Relaxed structures from a DFT study of gaseous MoO2Cl2; name: dichlorodioxomolybdenum

They can include metastable forms and fragments. An ion may have rearranged or come apart. Learned potentials proposed many of the starting structures.

The cation of MoO2Cl2 (2 Cl, 1 Mo and 2 O atoms, charge +1, doublet), relaxed in ωB97X-D3(BJ):
5
pbc="F F F"
Mo -0.033 -0.019 -0.024
O -0.338 -1.147 -1.171
O -1.696 0.596 0.307
Cl 0.828 -0.962 1.725
Cl 1.239 1.533 -0.837

The anion of MoO2Cl2 (2 Cl, 1 Mo and 2 O atoms, charge -1, doublet), relaxed in ωB97X-D3(BJ):
5
pbc="F F F"
Mo -0.252 -0.063 -0.1
O -0.478 -1.283 -1.261
O -1.644 0.76 0.425
Cl 0.976 -0.877 1.735
Cl 1.398 1.462 -0.8
